Relaxed structures: amorphous W11Te89 oxide

A learned potential made each cell by melting and quenching, and DFT then relaxed it at 0 K.

A cell of the glass, with its volume free (O67Te29W3), relaxed in r2SCAN+rVV10:
99
Lattice="11.5852 0 0 0 11.5852 0 0 0 11.5852" pbc="T T T"
Te 7.423 7.065 0.327
O 9.404 7.062 0.345
O 2.934 11.359 0.341
Te 4.691 1.058 0.35
O 7.808 4.632 0.407
Te 1.05 11.449 0.401
O 6.505 2.206 0.569
O 0.423 3.706 0.816
O 7.537 8.96 0.782
Te 3.678 8.66 1.074
O 5.257 7.455 1.229
O 10.511 9.595 1.192
O 2.781 4.356 1.401
O 8.463 11.358 1.368
Te 9.218 1.634 1.516
O 2.874 6.917 1.466
O 1.555 9.284 1.476
Te 4.372 5.64 1.618
Te 0.012 8.228 1.834
O 10.932 1.215 2.085
O 4.178 1.589 2.113
O 7.65 6.607 2.291
Te 1.265 4.475 2.538
Te 8.923 5.265 2.742
O 6.329 0.187 3.167
O 8.494 1.933 3.224
O 1.475 2.73 3.265
Te 7.39 10.23 3.438
Te 3.718 11.482 3.483
O 1.875 0.262 3.629
O 5.571 9.172 3.553
Te 5.978 2.217 3.763
O 2.823 5.022 3.842
O 9.985 6.421 3.824
O 11.224 8.882 3.81
Te 0.277 1.443 4.132
O 7.926 4.452 4.065
O 10.6 3.145 4.279
O 3.497 7.758 4.287
O 9.067 10.984 4.262
O 4.458 1.296 4.611
O 1.013 6.726 4.579
O 5.142 3.802 4.763
W 8.985 2.71 5.205
Te 10.792 7.624 5.159
O 3.682 10.378 5.162
O 7.109 2.112 5.329
Te 2.695 6.28 5.266
Te 4.806 8.838 5.266
O 8.975 8.522 5.413
O 7.007 10.307 5.427
O 5.396 6.39 5.635
O 1.075 1.843 5.887
O 9.707 1.37 6.068
Te 6.016 4.742 6.148
Te 8.84 10.312 6.091
Te 2.695 2.658 6.519
O 8.981 3.934 6.462
O 1.535 4.449 6.836
O 11.355 9.309 6.924
O 3.439 8.194 7.015
O 3.612 0.915 7.119
O 4.482 4.376 7.319
Te 11.433 4.254 7.731
O 11.082 6.041 7.809
O 7.866 9.397 7.851
O 1.356 11.202 7.99
Te 7.159 7.654 8.185
O 2.078 2.439 8.336
O 8.052 0.827 8.404
W 0.128 9.849 8.574
O 3.869 10.293 8.705
O 10.308 11.052 8.671
Te 2.853 0.504 8.801
O 5.536 8.366 8.841
W 3.508 8.463 8.784
Te 6.461 11.356 8.834
O 1.689 8.684 8.864
O 6.161 5.624 9.016
O 3.442 6.513 9.067
Te 9.71 1.331 9.229
Te 4.447 4.95 9.291
O 5.477 1.188 9.499
O 10.663 8.538 9.527
O 0.178 4.123 9.683
O 8.107 7.553 9.799
O 8.688 2.833 10.157
Te 10.548 6.794 10.309
O 0.749 10.499 10.448
O 7.098 10.847 10.553
O 0.953 1.579 10.779
Te 6.998 3.454 10.803
O 3.579 8.545 10.82
O 9.749 0.55 10.947
Te 1.573 3.383 10.896
O 3.722 2.4 11.129
O 4.819 5.211 11.44
O 0.393 7.115 11.439
Te 8.797 10.163 11.441

A cell of the glass, with its volume free (O67Te29W3), relaxed in r2SCAN+rVV10:
99
Lattice="11.5664 0 0 0 11.5664 0 0 0 11.5664" pbc="T T T"
O 10.059 2.691 0.078
O 2.335 5.353 0.119
O 6.295 10.314 0.128
O 4.615 8.354 0.235
Te 1.587 7.107 0.467
Te 3.177 1.268 0.643
Te 6.435 4.282 0.617
O 8.113 0.85 0.838
W 6.339 8.632 0.908
Te 10.249 1.079 1.179
O 5.716 1.101 1.346
O 4.748 3.898 1.332
O 3.035 11.189 1.568
O 0.502 1.599 1.959
O 6.35 6.885 1.993
O 7.856 9.268 1.955
O 7.398 3.259 2.071
O 0.709 6.185 2.141
O 10.337 10.417 2.071
O 3.789 6.501 2.286
Te 9.607 8.728 2.387
Te 1.459 10.092 2.44
Te 7.305 1.407 2.591
Te 3.299 4.69 2.59
O 9.502 1.657 2.807
O 5.428 9.127 2.819
O 2.858 9.142 3.233
O 0.207 3.834 3.407
O 9.671 5.666 3.39
O 2.677 2.29 3.51
Te 5.379 6.782 3.617
O 0.27 8.758 3.668
Te 0.888 1.896 3.844
O 5.575 2.13 3.777
O 4.831 4.809 3.817
O 1.24 11.337 3.831
Te 0.344 5.635 3.912
Te 4.426 10.229 3.967
O 9.286 8.896 4.239
O 2.279 5.346 4.3
Te 8.468 4.776 4.495
O 7.119 6.108 4.462
O 6.231 10.651 4.925
Te 4.6 2.704 5.194
Te 11.002 9.596 5.185
O 4.181 8.972 5.397
O 7.814 1.433 5.463
Te 9.552 1.085 6.012
O 4.698 0.996 6.099
O 1.952 1.362 6.085
O 10.156 2.906 6.102
O 9.18 5.385 6.185
O 1.206 9.522 6.204
O 6.057 3.545 6.271
O 10.758 8.053 6.313
O 1.559 6.834 6.453
Te 6.296 0.002 6.58
O 6.498 8.086 6.643
O 4.216 6.658 6.742
O 8.807 10.394 6.706
Te 2.746 5.382 6.773
O 0.825 4.222 6.939
Te 8.885 7.216 7.069
W 4.875 8.421 7.102
O 5.095 10.291 7.492
Te 1.083 8.304 7.632
Te 2.067 1.73 7.847
O 9.229 1.082 7.899
Te 10.874 3.68 7.874
O 2.929 8.753 8.053
O 0.162 1.941 8.186
Te 6.233 3.505 8.219
O 5.889 1.72 8.429
O 4.483 4.242 8.407
O 10.307 6.597 8.351
O 10.957 10.362 8.478
Te 9.071 10.634 8.542
O 1.832 11.512 8.571
O 2.433 5.565 8.665
O 7.885 6.33 8.719
O 8.817 8.671 8.678
O 5.118 8.098 9.018
O 0.232 4.011 9.818
Te 9.193 6.941 9.974
Te 0.57 11.256 10.025
W 3.476 4.935 10.124
Te 3.762 8.957 10.072
O 2.77 7.36 10.342
O 3.217 3.269 10.481
O 1.342 9.665 10.538
O 9.353 5.057 10.698
O 5.092 5.401 10.701
O 4.353 0.595 10.839
O 6.401 2.884 10.915
Te 6.322 0.707 11.122
O 1.681 0.985 11.084
O 0.05 6.693 11.087
O 7.271 7.74 11.294
Te 10.999 4.39 11.451

A cell of the glass, with its volume free (O68Te28W4), relaxed in r2SCAN+rVV10:
100
Lattice="11.5098 0 0 0 11.5098 0 0 0 11.5098" pbc="T T T"
O 4.012 9.596 0.097
O 7.342 1.276 0.238
O 3.495 2.131 0.368
O 8.331 6.639 0.421
Te 5.539 2.18 0.534
O 2.818 6.901 0.727
O 7.175 9.293 0.763
O 11.265 10.682 0.78
O 2.032 4.472 0.935
Te 3.195 11.438 0.949
O 9.949 1.949 0.962
Te 0.997 6.145 0.962
O 5.524 7.27 0.971
O 5.053 0.382 1.175
Te 8.818 0.409 1.15
O 10.884 4.459 1.158
Te 4.259 5.866 1.438
O 9.646 8.643 1.514
Te 0.051 2.803 1.646
O 0.909 8.502 1.619
Te 5.734 8.738 2.188
W 11.117 9.383 2.387
O 3.368 10.183 2.476
O 2.453 0.968 2.599
O 7.989 1.089 2.784
O 1.132 6.041 2.822
O 9.845 10.979 2.844
O 7.006 5.094 3.004
O 7.18 7.971 3.212
O 4.53 7.504 3.279
O 4.589 3.727 3.375
O 10.53 2.915 3.493
Te 8.286 6.462 3.493
O 0.78 10.426 3.548
O 10.766 8.119 3.733
Te 2.508 11.141 3.948
Te 6.255 3.474 3.979
Te 8.916 0.451 4.389
O 10.549 5.496 4.392
O 4.815 0.666 4.608
Te 0.495 6.799 4.648
O 7.837 10.424 4.677
O 5.434 9.564 4.851
Te 10.72 3.742 5.204
O 2.924 8.453 5.155
O 1.196 1.214 5.324
O 7.322 1.203 5.317
O 8.727 3.833 5.323
O 7.898 6.484 5.328
Te 4.646 7.63 5.294
O 1.168 4.857 5.426
W 6.069 11.218 5.395
O 3.674 5.788 5.596
O 6.144 4.433 5.679
O 10.792 7.344 6.197
O 3.067 2.998 6.412
Te 7.744 4.837 6.683
Te 2.591 4.806 6.772
W 1.682 1.548 6.995
Te 2.454 9.078 7.133
O 5.828 11.189 7.146
O 3.22 0.435 7.166
O 4.264 8.53 7.266
O 1.668 7.38 7.444
O 0.708 3.011 7.506
O 10.406 4.861 7.531
O 7.212 3.06 7.625
Te 10.207 10.985 7.805
O 0.595 0.349 7.875
O 6.169 6.446 7.893
O 9.407 1.361 7.963
Te 7.531 8.47 7.978
O 11.344 9.269 8.029
Te 11.108 7.338 8.054
O 9.069 7.425 8.194
O 8.423 10.155 8.326
Te 4.415 1.335 8.489
O 4.376 4.626 8.677
Te 7.777 1.8 8.886
O 2.682 2.007 9.023
Te 10.948 3.833 9.028
O 2.663 9.332 9.163
W 5.376 5.839 9.432
O 1.007 4.74 9.607
O 10.374 11.077 9.741
O 4.322 11.464 9.749
O 4.32 7.243 9.835
O 7.042 8.187 9.778
Te 4.461 9.373 9.79
O 7.108 5.173 9.932
O 8.641 3.007 10.019
O 9.906 5.283 10.144
O 5.539 2.331 10.17
O 11.24 8.405 10.581
Te 0.382 10.117 10.56
Te 2.424 3.443 10.676
O 0.892 2.428 11.156
Te 8.453 4.749 11.192
O 4.875 5.052 11.331
Te 8.579 8.437 11.337

A cell of the glass, with its volume free (O67Te29W3), relaxed in r2SCAN+rVV10:
99
Lattice="11.4566 0 0 0 11.4566 0 0 0 11.4566" pbc="T T T"
O 0.381 3.993 0.079
Te 6.513 10.698 0.164
Te 11.212 6.949 0.312
O 0.368 8.735 0.392
O 7.717 0.869 0.547
O 2.72 1.956 0.532
O 2.058 5.887 0.482
O 4.987 0.564 0.649
Te 4.469 7.951 0.596
O 6.21 7.367 0.788
Te 5.736 4.248 1.311
W 3.745 1.247 1.775
O 0.174 0.715 1.903
O 2.816 11.057 1.922
O 4.731 2.885 2.174
O 4.177 8.889 2.223
Te 2.079 4.88 2.3
O 7.284 4.222 2.397
O 9.788 5.119 2.573
O 3.713 5.687 2.583
O 0.967 6.397 2.67
Te 9.124 3.392 2.828
Te 7.838 7.183 2.834
O 10.193 7.722 2.823
O 7.854 9.088 2.893
O 2.491 1.892 3.243
Te 2.401 9.716 3.212
O 11.25 3.011 3.338
O 5.003 0.525 3.354
W 0.447 1.312 3.51
O 5.99 7.308 3.544
Te 9.251 10.428 3.652
Te 10.895 6.405 3.95
Te 5.691 10.444 4.152
O 1.495 11.167 4.236
O 7.724 11.422 4.189
O 10.413 0.651 4.343
O 1.66 4.832 4.605
Te 4.582 6.627 4.589
O 8.45 6.75 4.573
O 3.723 9.838 4.554
O 8.681 3.508 4.653
O 5.387 4.954 4.812
O 0.835 7.797 4.986
O 9.581 9.506 5.227
Te 3.167 1.329 5.253
O 1.374 2.047 5.471
O 3.88 3.092 5.764
O 6.501 2.342 5.883
O 5.573 11.11 5.909
Te 8.339 2.038 6.058
O 5.357 7.391 6.198
Te 1.411 4.107 6.292
O 10.97 3.779 6.361
O 10.133 7.115 6.365
Te 8.456 8.082 6.382
Te 5.378 3.968 6.656
Te 0.521 7.765 6.84
O 3.002 0.881 7.194
O 3.845 5.391 7.183
O 0.909 5.932 7.153
O 10.093 11.368 7.29
O 8.493 3.475 7.4
O 2.78 8.017 7.429
O 7.94 6.51 7.575
O 7.754 0.837 7.748
O 1.513 10.243 7.719
O 7.138 10.005 7.944
Te 5.806 11.371 7.865
Te 9.928 4.607 7.952
Te 4.439 7.026 7.969
O 9.277 8.931 7.963
O 4.447 9.889 8.206
Te 1.451 0.74 8.259
O 4.848 2.894 8.322
W 8.976 10.79 8.459
O 10.807 3.232 9.001
Te 2.762 9.524 8.984
O 5.96 5.546 9.147
O 2.137 2.486 9.168
Te 7.531 6.459 9.459
O 8.697 4.979 9.677
O 3.238 6.657 9.666
O 10.594 10.116 9.657
O 2.497 11.432 9.676
O 9.275 0.732 9.813
Te 3.922 2.435 9.922
O 6.321 0.211 9.975
O 0.408 6.635 9.996
Te 2.02 5.289 10.089
Te 7.841 1.967 10.455
O 8.129 9.877 10.506
O 3.698 4.153 10.692
Te 11.127 2.494 10.781
O 4.933 9.471 10.943
O 9.551 7.824 11.172
O 9.363 2.849 11.435
O 6.346 3.19 11.36
Te 9.936 9.731 11.361
